Relaxed structures from a DFT study of Al(CH3CH(CH2)CH3)(acac) adsorbed on Al/Ir-terminated IrAl(110)

They can include metastable forms and reference structures, such as a clean host or a free molecule. Learned potentials proposed many of the starting structures, and made any amorphous part.

A slab (Al57C9H16Ir56O2), relaxed in rev-vdW-DF2 with the first 56 atoms held:
140
Lattice="14.7277 0 0 -4.9092 12.1497 0 0 0 25" pbc="T T F"
Al 3.682 0 6
Al 11.046 0 6
Ir 1.227 0.868 6
Ir 8.591 0.868 6
Al 6.137 1.736 6
Al 13.5 1.736 6
Ir 3.682 2.603 6
Ir 11.046 2.603 6
Al 1.227 3.471 6
Al 8.591 3.471 6
Ir -1.227 4.339 6
Ir 6.137 4.339 6
Al 3.682 5.207 6
Al 11.046 5.207 6
Ir 1.227 6.075 6
Ir 8.591 6.075 6
Al -1.227 6.943 6
Al 6.137 6.943 6
Ir 3.682 7.811 6
Ir 11.046 7.811 6
Al 1.227 8.678 6
Al 8.591 8.678 6
Ir -1.227 9.546 6
Ir 6.137 9.546 6
Al -3.682 10.414 6
Al 3.682 10.414 6
Ir 1.227 11.282 6
Ir 8.591 11.282 6
Al 0 0 8.126
Al 7.364 0 8.126
Ir 4.909 0.868 8.126
Ir 12.273 0.868 8.126
Al 2.455 1.736 8.126
Al 9.819 1.736 8.126
Ir 0 2.603 8.126
Ir 7.364 2.603 8.126
Al 4.909 3.471 8.126
Al 12.273 3.471 8.126
Ir 2.455 4.339 8.126
Ir 9.819 4.339 8.126
Al 0 5.207 8.126
Al 7.364 5.207 8.126
Ir -2.455 6.075 8.126
Ir 4.909 6.075 8.126
Al 2.455 6.943 8.126
Al 9.819 6.943 8.126
Ir 0 7.811 8.126
Ir 7.364 7.811 8.126
Al -2.455 8.678 8.126
Al 4.909 8.678 8.126
Ir 2.455 9.546 8.126
Ir 9.819 9.546 8.126
Al 0 10.414 8.126
Al 7.364 10.414 8.126
Ir -2.455 11.282 8.126
Ir 4.909 11.282 8.126
Ir 8.595 0.867 10.202
Ir 3.67 2.601 10.207
Ir 11.057 2.57 10.208
Ir -1.207 4.318 10.203
Ir 6.135 4.336 10.195
Ir 1.229 6.08 10.192
Ir 8.585 6.068 10.191
Ir 3.68 7.818 10.192
Ir 11.05 7.801 10.181
Al 8.575 8.659 10.241
Ir -1.222 9.559 10.185
Ir 6.129 9.554 10.194
Ir 1.228 11.292 10.197
Ir 8.58 11.291 10.217
Al 3.688 0.013 10.261
Al 11.049 0.008 10.306
Ir 1.215 0.895 10.254
Al 6.136 1.741 10.27
Al 13.505 1.746 10.322
Al 1.232 3.473 10.285
Al 8.593 3.464 10.254
Al 3.692 5.213 10.252
Al 11.043 5.201 10.265
Al 6.131 6.941 10.266
Al -1.224 6.954 10.26
Al 1.229 8.688 10.26
Al -3.674 10.398 10.258
Al 3.681 10.421 10.263
Ir 9.808 9.435 12.229
Ir 4.9 0.884 12.274
Ir 7.376 2.616 12.271
Ir 9.777 4.338 12.27
Ir 2.487 4.368 12.251
Ir -2.468 6.116 12.266
Ir 4.903 6.08 12.273
Ir 0.012 7.839 12.271
Ir 7.352 7.803 12.269
Ir 2.452 9.566 12.269
Ir -2.434 11.257 12.299
Ir 4.892 11.279 12.289
Al 9.824 12.021 12.341
Ir 12.334 0.949 12.427
Al 12.187 3.555 12.434
Al 7.318 10.4 12.434
Al 7.35 0.019 12.504
Al 9.827 1.73 12.522
Ir -0.081 2.804 12.464
Al 4.925 3.481 12.5
Al 7.337 5.216 12.53
Al -0.006 5.309 12.462
Al 9.795 6.893 12.524
Al 2.465 6.974 12.504
Al -2.432 8.697 12.511
Al 4.899 8.664 12.516
Al 0.003 10.425 12.519
Al 2.459 1.736 12.67
O 9.582 11.933 14.182
C 13.419 0.756 14.344
O 1.773 1.565 14.492
C -0.693 2.111 14.485
C 0.692 2.489 14.528
Al -3.312 11.851 14.576
H 13.367 2.838 14.961
H 2.005 4.157 14.957
H 9.918 9.331 15.147
C 1.086 3.692 15.35
H -2.331 9.077 15.331
H 0.289 4.45 15.374
H 7.209 11.507 15.363
C 12.556 0.352 15.526
H 11.735 1.067 15.67
H 10.324 7.857 16.053
C 10.386 8.957 16.076
C -2.895 9.433 16.222
C -2.811 10.97 16.26
H 13.169 0.32 16.446
H 1.291 3.355 16.382
H -1.777 11.285 16.496
H 9.774 9.314 16.922
H -3.443 11.352 17.085
H -2.269 7.693 17.389
C -2.235 8.792 17.446
H -1.181 9.097 17.533
H -2.753 9.1 18.369

A slab (Al57C9H16Ir56O2), relaxed in rev-vdW-DF2 with the first 56 atoms held:
140
Lattice="14.7277 0 0 -4.9092 12.1497 0 0 0 25" pbc="T T F"
Al 3.682 0 6
Al 11.046 0 6
Ir 1.227 0.868 6
Ir 8.591 0.868 6
Al 6.137 1.736 6
Al 13.5 1.736 6
Ir 3.682 2.603 6
Ir 11.046 2.603 6
Al 1.227 3.471 6
Al 8.591 3.471 6
Ir -1.227 4.339 6
Ir 6.137 4.339 6
Al 3.682 5.207 6
Al 11.046 5.207 6
Ir 1.227 6.075 6
Ir 8.591 6.075 6
Al -1.227 6.943 6
Al 6.137 6.943 6
Ir 3.682 7.811 6
Ir 11.046 7.811 6
Al 1.227 8.678 6
Al 8.591 8.678 6
Ir -1.227 9.546 6
Ir 6.137 9.546 6
Al -3.682 10.414 6
Al 3.682 10.414 6
Ir 1.227 11.282 6
Ir 8.591 11.282 6
Al 0 0 8.126
Al 7.364 0 8.126
Ir 4.909 0.868 8.126
Ir 12.273 0.868 8.126
Al 2.455 1.736 8.126
Al 9.819 1.736 8.126
Ir 0 2.603 8.126
Ir 7.364 2.603 8.126
Al 4.909 3.471 8.126
Al 12.273 3.471 8.126
Ir 2.455 4.339 8.126
Ir 9.819 4.339 8.126
Al 0 5.207 8.126
Al 7.364 5.207 8.126
Ir -2.455 6.075 8.126
Ir 4.909 6.075 8.126
Al 2.455 6.943 8.126
Al 9.819 6.943 8.126
Ir 0 7.811 8.126
Ir 7.364 7.811 8.126
Al -2.455 8.678 8.126
Al 4.909 8.678 8.126
Ir 2.455 9.546 8.126
Ir 9.819 9.546 8.126
Al 0 10.414 8.126
Al 7.364 10.414 8.126
Ir -2.455 11.282 8.126
Ir 4.909 11.282 8.126
Ir 1.226 0.874 10.193
Ir 8.598 0.86 10.185
Al 6.125 1.72 10.242
Ir 3.676 2.609 10.194
Ir 11.043 2.622 10.201
Ir -1.229 4.346 10.2
Ir 6.128 4.348 10.223
Ir 1.231 6.071 10.201
Ir 8.576 6.095 10.217
Ir 3.689 7.777 10.203
Ir 11.044 7.81 10.198
Ir -1.227 9.542 10.194
Ir 6.158 9.525 10.202
Ir 1.223 11.274 10.191
Ir 8.597 11.283 10.196
Al 11.051 0.005 10.261
Al 13.498 1.741 10.267
Al 1.225 3.475 10.264
Al 8.601 3.463 10.273
Al 3.683 5.21 10.304
Al 11.052 5.215 10.261
Al -1.222 6.945 10.272
Al 6.125 6.945 10.311
Al 1.23 8.671 10.256
Al 8.603 8.69 10.283
Al -3.673 10.421 10.259
Al 3.682 10.408 10.267
Al -1.232 12.147 10.268
Ir 7.36 2.505 12.235
Ir 4.906 0.863 12.266
Ir 12.277 0.873 12.274
Ir -0.001 2.614 12.271
Ir 2.437 4.331 12.289
Ir 9.829 4.352 12.334
Ir -2.453 6.079 12.274
Ir 0.016 7.821 12.273
Ir 2.422 9.54 12.27
Ir 9.857 9.567 12.27
Ir -2.457 11.283 12.276
Ir 4.916 11.304 12.267
Al 4.866 3.463 12.437
Al 7.375 5.124 12.372
Ir 4.958 6.152 12.43
Al 9.813 6.955 12.449
Ir 7.315 7.866 12.387
Al 4.849 8.743 12.426
Al 0.006 0.019 12.512
Al 2.448 1.718 12.512
Al 9.839 1.754 12.518
Al 12.272 3.468 12.524
Al -0.008 5.22 12.507
Al 2.467 6.933 12.524
Al -2.429 8.685 12.508
Al -0.018 10.422 12.526
Al 7.374 10.443 12.474
Al 2.449 12.102 12.51
O 7.068 4.948 14.202
C 6.043 5.983 14.352
C 6.746 7.316 14.495
Al 8.888 4.805 14.663
H 6.064 8.102 14.841
H 9.754 1.864 15.019
H 7.283 2.222 15.105
C 8.06 7.492 15.058
O 8.953 6.559 15.222
H 9.42 9.143 15.293
H 4.676 4.658 15.391
C 5.162 5.633 15.537
H 7.692 9.598 15.456
H 4.376 6.389 15.674
C 8.435 8.816 15.659
H 7.711 0.636 15.792
C 7.818 1.724 15.935
C 9.287 2.142 15.993
C 9.426 3.659 16.175
H 10.481 3.919 16.384
H 5.776 5.588 16.457
H 8.52 8.67 16.749
H 9.959 0.266 16.891
H 7.302 1.995 16.872
C 10.041 1.351 17.065
H 11.109 1.616 17.073
H 8.854 3.975 17.07
H 9.632 1.567 18.065

A slab (Al57C9H16Ir56O2), relaxed in rev-vdW-DF2 with the first 56 atoms held:
140
Lattice="14.7277 0 0 -4.9092 12.1497 0 0 0 25" pbc="T T F"
Al 3.682 0 6
Al 11.046 0 6
Ir 1.227 0.868 6
Ir 8.591 0.868 6
Al 6.137 1.736 6
Al 13.5 1.736 6
Ir 3.682 2.603 6
Ir 11.046 2.603 6
Al 1.227 3.471 6
Al 8.591 3.471 6
Ir -1.227 4.339 6
Ir 6.137 4.339 6
Al 3.682 5.207 6
Al 11.046 5.207 6
Ir 1.227 6.075 6
Ir 8.591 6.075 6
Al -1.227 6.943 6
Al 6.137 6.943 6
Ir 3.682 7.811 6
Ir 11.046 7.811 6
Al 1.227 8.678 6
Al 8.591 8.678 6
Ir -1.227 9.546 6
Ir 6.137 9.546 6
Al -3.682 10.414 6
Al 3.682 10.414 6
Ir 1.227 11.282 6
Ir 8.591 11.282 6
Al 0 0 8.126
Al 7.364 0 8.126
Ir 4.909 0.868 8.126
Ir 12.273 0.868 8.126
Al 2.455 1.736 8.126
Al 9.819 1.736 8.126
Ir 0 2.603 8.126
Ir 7.364 2.603 8.126
Al 4.909 3.471 8.126
Al 12.273 3.471 8.126
Ir 2.455 4.339 8.126
Ir 9.819 4.339 8.126
Al 0 5.207 8.126
Al 7.364 5.207 8.126
Ir -2.455 6.075 8.126
Ir 4.909 6.075 8.126
Al 2.455 6.943 8.126
Al 9.819 6.943 8.126
Ir 0 7.811 8.126
Ir 7.364 7.811 8.126
Al -2.455 8.678 8.126
Al 4.909 8.678 8.126
Ir 2.455 9.546 8.126
Ir 9.819 9.546 8.126
Al 0 10.414 8.126
Al 7.364 10.414 8.126
Ir -2.455 11.282 8.126
Ir 4.909 11.282 8.126
Ir 1.221 0.865 10.191
Al 13.505 1.742 10.248
Ir 3.669 2.615 10.183
Ir 11.039 2.595 10.207
Ir -1.228 4.34 10.194
Ir 6.145 4.338 10.183
Ir 1.229 6.079 10.2
Ir 8.6 6.068 10.194
Ir 3.656 7.834 10.208
Ir 11.055 7.809 10.192
Ir -1.218 9.539 10.195
Ir 6.124 9.569 10.203
Ir 1.234 11.27 10.216
Ir 8.595 11.277 10.194
Al -1.248 12.143 10.237
Al 11.048 0.002 10.283
Ir 8.612 0.847 10.258
Al 6.121 1.746 10.258
Al 1.225 3.475 10.272
Al 8.603 3.474 10.262
Al 3.684 5.212 10.256
Al 11.052 5.205 10.27
Al -1.219 6.942 10.261
Al 6.135 6.938 10.262
Al 1.239 8.68 10.308
Al 8.597 8.671 10.261
Al -3.678 10.41 10.263
Al 3.694 10.416 10.324
Ir 4.794 0.889 12.229
Ir 12.312 0.886 12.248
Ir -0.008 2.599 12.27
Ir 7.344 2.631 12.294
Ir 9.834 4.33 12.275
Ir 2.464 4.351 12.273
Ir 4.901 6.044 12.27
Ir -2.432 6.081 12.271
Ir -0.004 7.79 12.289
Ir 7.401 7.767 12.267
Ir 9.847 9.529 12.27
Ir -2.451 11.28 12.267
Al 7.232 0.052 12.355
Al 4.966 8.572 12.436
Ir 2.555 9.585 12.431
Al -0.019 10.373 12.442
Al 2.403 1.755 12.528
Al 4.912 3.465 12.508
Al 12.284 3.486 12.507
Al 0.01 5.184 12.519
Al 7.355 5.193 12.517
Al 9.847 6.929 12.507
Al 2.458 6.956 12.524
Al -2.449 8.678 12.52
Al 7.459 10.362 12.458
Ir 5.079 11.133 12.462
Al -4.882 12.141 12.504
Al 9.824 1.739 12.649
O 2.185 12.017 14.204
C 2.745 10.678 14.353
O 9.456 1.155 14.469
C 4.228 10.802 14.486
C 5.052 11.978 14.517
Al 7.644 1.624 14.575
H 11.973 0.508 14.94
H 4.689 9.931 14.964
C 6.318 11.951 15.339
H 9.338 3.903 15.361
H 0.998 9.908 15.374
H 6.764 10.946 15.371
H 6.914 4.457 15.457
C 2.082 9.99 15.532
H 2.485 8.977 15.668
C 7.085 2.461 16.263
C 7.373 3.972 16.344
C 8.877 4.255 16.302
H 10.979 0.116 16.368
H 6.001 2.277 16.382
H 9.086 5.334 16.382
H 2.26 10.572 16.456
H 7.579 1.947 17.111
H 9.391 3.747 17.135
H 5.65 4.437 17.602
C 6.737 4.606 17.584
H 6.914 5.693 17.612
H 7.161 4.17 18.503

A slab (Al57C9H16Ir56O2), relaxed in rev-vdW-DF2 with the first 56 atoms held:
140
Lattice="14.7277 0 0 -4.9092 12.1497 0 0 0 25" pbc="T T F"
Al 3.682 0 6
Al 11.046 0 6
Ir 1.227 0.868 6
Ir 8.591 0.868 6
Al 6.137 1.736 6
Al 13.5 1.736 6
Ir 3.682 2.603 6
Ir 11.046 2.603 6
Al 1.227 3.471 6
Al 8.591 3.471 6
Ir -1.227 4.339 6
Ir 6.137 4.339 6
Al 3.682 5.207 6
Al 11.046 5.207 6
Ir 1.227 6.075 6
Ir 8.591 6.075 6
Al -1.227 6.943 6
Al 6.137 6.943 6
Ir 3.682 7.811 6
Ir 11.046 7.811 6
Al 1.227 8.678 6
Al 8.591 8.678 6
Ir -1.227 9.546 6
Ir 6.137 9.546 6
Al -3.682 10.414 6
Al 3.682 10.414 6
Ir 1.227 11.282 6
Ir 8.591 11.282 6
Al 0 0 8.126
Al 7.364 0 8.126
Ir 4.909 0.868 8.126
Ir 12.273 0.868 8.126
Al 2.455 1.736 8.126
Al 9.819 1.736 8.126
Ir 0 2.603 8.126
Ir 7.364 2.603 8.126
Al 4.909 3.471 8.126
Al 12.273 3.471 8.126
Ir 2.455 4.339 8.126
Ir 9.819 4.339 8.126
Al 0 5.207 8.126
Al 7.364 5.207 8.126
Ir -2.455 6.075 8.126
Ir 4.909 6.075 8.126
Al 2.455 6.943 8.126
Al 9.819 6.943 8.126
Ir 0 7.811 8.126
Ir 7.364 7.811 8.126
Al -2.455 8.678 8.126
Al 4.909 8.678 8.126
Ir 2.455 9.546 8.126
Ir 9.819 9.546 8.126
Al 0 10.414 8.126
Al 7.364 10.414 8.126
Ir -2.455 11.282 8.126
Ir 4.909 11.282 8.126
Al 3.686 0.007 10.249
Ir 1.22 0.86 10.207
Ir 8.579 0.879 10.183
Ir 3.681 2.604 10.194
Ir 11.054 2.602 10.183
Ir -1.218 4.333 10.194
Ir 6.138 4.343 10.2
Ir 1.236 6.073 10.192
Ir 8.566 6.098 10.207
Ir 3.691 7.803 10.195
Ir 11.033 7.834 10.203
Ir -1.224 9.541 10.194
Ir 6.143 9.534 10.216
Al 3.661 10.408 10.237
Ir 1.221 11.279 10.191
Al 11.03 0.011 10.258
Al 6.134 1.739 10.272
Al 13.512 1.738 10.262
Al 1.233 3.47 10.27
Al 8.593 3.477 10.256
Al 3.69 5.206 10.261
Al 11.044 5.202 10.262
Al -1.222 6.935 10.261
Al 6.148 6.944 10.308
Al 1.231 8.675 10.263
Al 8.603 8.681 10.324
Al -3.68 10.416 10.283
Ir 8.612 11.261 10.257
Ir -2.417 11.301 12.248
Ir 4.794 11.304 12.229
Ir 4.901 0.863 12.27
Ir 12.252 0.895 12.295
Ir 0.015 2.595 12.276
Ir 7.373 2.615 12.273
Ir 2.477 4.345 12.271
Ir 9.81 4.309 12.27
Ir -2.418 6.032 12.267
Ir 4.905 6.054 12.289
Ir 0.028 7.794 12.27
Ir 2.458 9.544 12.267
Al 9.875 6.838 12.435
Ir 7.464 7.847 12.43
Al 4.89 8.637 12.441
Al 7.233 10.465 12.352
Al 7.312 0.019 12.529
Al 9.821 1.73 12.508
Al 2.464 1.751 12.507
Al 4.919 3.448 12.519
Al 12.264 3.458 12.516
Al 0.028 5.194 12.508
Al 7.367 5.219 12.524
Al 2.46 6.942 12.519
Al -2.361 8.627 12.459
Ir 9.986 9.4 12.463
Al 0.026 10.406 12.504
Al 0.003 0.005 12.655
O 7.089 10.275 14.199
C 7.652 8.938 14.351
C 9.134 9.066 14.486
C 9.955 10.243 14.52
O 9.447 11.57 14.474
Al 7.633 12.032 14.576
H -2.762 10.927 14.944
H 9.597 8.195 14.964
C -3.507 10.218 15.342
H -0.613 2.238 15.402
H 5.906 8.166 15.371
H -3.059 9.214 15.373
H 11.66 2.669 15.476
C 6.989 8.25 15.53
H 7.394 7.238 15.668
C 11.939 0.679 16.267
C 13.625 2.57 16.335
H 10.866 0.431 16.377
C 12.139 2.203 16.363
H -0.955 3.659 16.412
H -3.757 10.53 16.372
H 7.165 8.835 16.453
H 12.456 0.186 17.114
H -0.571 2.096 17.177
H 10.382 2.561 17.609
C 11.458 2.788 17.604
H 11.577 3.883 17.647
H 11.897 2.364 18.522
